Relaxed surfaces of CaSb2O6 (P-31m)

Miller indices refer to the conventional cell with roughly a = 5.2 Å, c = 5.0 Å. A slab's termination, or an adsorbate's site, needn't be the most stable one. Unless it was free, the lattice is the bulk crystal's, which may come from another functional.

A (11-22) slab (6 Ca, 36 O and 12 Sb atoms), relaxed in r2SCAN:
54
Lattice="7.2765 0 0 0 9.1053 0 0 0 26.6407" pbc="T T F"
O 7.098 0 7.636
O 2.03 1.704 8.413
O 2.03 7.401 8.413
Ca 3.587 0 8.791
Sb 0.255 1.453 8.901
Sb 0.255 7.652 8.901
O 5.533 1.704 9.045
O 5.533 7.401 9.045
O 5.087 4.553 9.296
O 0.375 0 10.238
O 0.174 2.989 10.155
O 0.174 6.117 10.155
Sb 5.469 3.058 10.497
Sb 5.469 6.047 10.497
Ca 1.873 4.553 10.657
O 3.521 2.856 10.922
O 3.521 6.25 10.922
O 3.369 0 11.131
O 5.752 4.553 11.799
O 5.57 1.704 11.982
O 5.57 7.401 11.982
Sb 3.628 1.526 12.388
Sb 3.628 7.579 12.388
Ca 7.201 0 12.528
O 1.676 1.671 12.791
O 1.676 7.434 12.791
O 1.456 4.553 12.989
O 3.922 0 13.651
O 3.702 2.881 13.85
O 3.702 6.224 13.85
Ca 5.453 4.553 14.112
Sb 1.749 3.027 14.252
Sb 1.749 6.079 14.252
O 7.084 2.849 14.659
O 7.084 6.257 14.659
O 6.902 0 14.842
O 2.008 4.553 15.509
O 1.857 1.697 15.718
O 1.857 7.408 15.718
Ca 3.505 0 15.984
Sb 7.185 1.494 16.144
Sb 7.185 7.611 16.144
O 5.002 4.553 16.403
O 5.204 1.564 16.486
O 5.204 7.541 16.486
O 0.29 0 17.345
O 7.121 2.849 17.596
O 7.121 6.257 17.596
Sb 5.122 3.099 17.739
Sb 5.122 6.006 17.739
Ca 1.791 4.553 17.85
O 3.348 2.848 18.227
O 3.348 6.257 18.227
O 5.556 4.553 19.004

A (2-1-12) slab (6 Ca, 36 O and 12 Sb atoms), relaxed in r2SCAN:
54
Lattice="7.2765 0 0 0 9.1053 0 0 0 24.725" pbc="T T F"
O 6.489 0 7.337
O 5.951 2.624 7.711
O 5.951 6.482 7.711
O 1.642 2.821 7.756
O 1.642 6.284 7.756
Ca 3.988 0 8.013
Sb 0.325 1.552 7.99
Sb 0.325 7.553 7.99
O 1.617 0 8.077
Ca 1.915 4.553 9.303
O 4.294 4.553 9.259
O 4.082 1.647 9.536
O 4.082 7.458 9.536
Sb 5.534 3.024 9.588
Sb 5.534 6.081 9.588
O 6.8 4.553 9.841
O 7.009 1.634 9.856
O 7.009 7.471 9.856
O 2.387 0 11.157
O 2.189 2.869 11.312
O 2.189 6.236 11.312
Sb 3.64 1.518 11.485
O 5.096 2.885 11.528
O 5.096 6.22 11.528
Sb 3.64 7.587 11.485
Ca 7.273 0 11.557
O 4.897 0 11.778
O 0.48 4.553 12.947
O 0.282 1.668 13.197
Sb 1.738 3.035 13.24
Ca 5.381 4.553 13.168
Sb 1.738 6.071 13.24
O 0.282 7.438 13.197
O 3.189 1.683 13.413
O 3.189 7.422 13.413
O 2.991 4.553 13.568
O 5.854 0 14.884
O 5.645 2.918 14.869
O 5.645 6.187 14.869
Sb 7.12 1.528 15.137
Sb 7.12 7.577 15.137
O 1.296 2.906 15.189
O 1.296 6.2 15.189
Ca 3.462 0 15.422
O 1.084 0 15.466
O 3.76 4.553 16.648
Sb 5.052 3 16.735
Ca 1.39 4.553 16.712
Sb 5.052 6.105 16.735
O 3.735 1.731 16.969
O 6.703 1.929 17.014
O 6.703 7.176 17.014
O 3.735 7.374 16.969
O 6.165 4.553 17.388
